Relaxed crystal structures

ZnS2O7 (P21), relaxed in r2SCAN:
{"group": "P2_1", "cell": {"a": 4.866, "b": 8.157, "c": 7.012, "beta": 108.25}, "sites": [["Zn", "2a", 0.2094, 0.25, 0.2235], ["S", "2a", 0.7808, 0.4778, 0.4044], ["S", "2a", 0.6016, 0.0662, 0.9897], ["O", "2a", 0.3896, 0.0675, 0.0957], ["O", "2a", 0.7999, 0.203, 0.0337], ["O", "2a", 0.2662, 0.4068, 0.0057], ["O", "2a", 0.574, 0.6066, 0.2458], ["O", "2a", 0.6069, 0.3342, 0.409], ["O", "2a", 0.0268, 0.4448, 0.3358], ["O", "2a", 0.8577, 0.5749, 0.5854]]}

MgZn2(SO4)3 (I-4), relaxed in r2SCAN:
{"group": "I-4", "cell": {"a": 4.987, "c": 22.425}, "sites": [["S", "2a", 0, 0, 0], ["S", "4e", 0, 0, 0.3349], ["Zn", "4f", 0, 0.5, 0.0818], ["Mg", "2d", 0, 0.5, 0.75], ["O", "8g", 0.143, 0.1993, 0.0371], ["O", "8g", 0.1379, 0.2022, 0.3722], ["O", "8g", 0.1332, 0.2034, 0.7024]]}

ZnS2O7 (P21/c), no spin, relaxed in r2SCAN:
{"group": "P2_1/c", "cell": {"a": 7.257, "b": 10.194, "c": 8.231, "beta": 107.14}, "sites": [["Zn", "4e", 0.2341, 0.6037, 0.7608], ["S", "4e", 0.4478, 0.6379, 0.1958], ["S", "4e", 0.1224, 0.5984, 0.3205], ["O", "4e", 0.0762, 0.7252, 0.2392], ["O", "4e", 0.3268, 0.6119, 0.0252], ["O", "4e", 0.6339, 0.5741, 0.2423], ["O", "4e", 0.1376, 0.5961, 0.4983], ["O", "4e", 0.009, 0.4929, 0.2226], ["O", "4e", 0.3445, 0.5648, 0.3217], ["O", "4e", 0.4624, 0.7756, 0.2439]]}

ZnSO4 (P3121), no spin, relaxed in r2SCAN:
{"group": "P3_121", "cell": {"a": 4.891, "c": 11.339}, "sites": [["Zn", "3a", 0.4556, 0, "1/3"], ["S", "3b", 0.4507, 0, "5/6"], ["O", "6c", 0.4094, 0.3427, 0.3961], ["O", "6c", 0.4106, 0.2733, 0.8613]]}

ZnS2O7 (C2), relaxed in r2SCAN:
{"group": "C2", "cell": {"a": 5.632, "b": 8.662, "c": 6.661, "beta": 113.85}, "sites": [["Zn", "2b", 0, 0.807, 0.5], ["S", "4c", 0.1744, 0.0418, 0.2306], ["O", "2a", 0, 0.1267, 0], ["O", "4c", 0.1997, 0.1695, 0.3826], ["O", "4c", 0.4085, 0.9894, 0.2207], ["O", "4c", 1.0024, 0.9214, 0.2518]]}

ZnS2O7 (C2/c), relaxed in r2SCAN:
{"group": "C2/c", "cell": {"a": 6.714, "b": 8.445, "c": 10.035, "beta": 117.09}, "sites": [["Zn", "4a", 0, 0, 0], ["S", "8f", 0.2359, 0.1605, 0.313], ["O", "4e", 0, 0.2603, 0.25], ["O", "8f", 0.2489, 0.1056, 0.1801], ["O", "8f", 0.216, 0.0327, 0.4032], ["O", "8f", 0.4013, 0.278, 0.3947]]}

ZnS2O7 (P-1), relaxed in r2SCAN:
{"group": "P-1", "cell": {"a": 4.873, "b": 8.164, "c": 7.019, "alpha": 86.59, "beta": 107.43, "gamma": 85.76}, "sites": [["Zn", "1a", 0, 0, 0], ["Zn", "1h", 0.5, 0.5, 0.5], ["S", "2i", 0.5256, 0.2266, 0.1533], ["S", "2i", 0.1376, 0.315, 0.7558], ["O", "2i", 0.3584, 0.3194, 0.6565], ["O", "2i", 0.9136, 0.4507, 0.6932], ["O", "2i", 0.0389, 0.1525, 0.7659], ["O", "2i", 0.2903, 0.3567, 0.987], ["O", "2i", 0.3767, 0.0832, 0.1775], ["O", "2i", 0.7648, 0.195, 0.074], ["O", "2i", 0.5976, 0.3218, 0.3246]]}
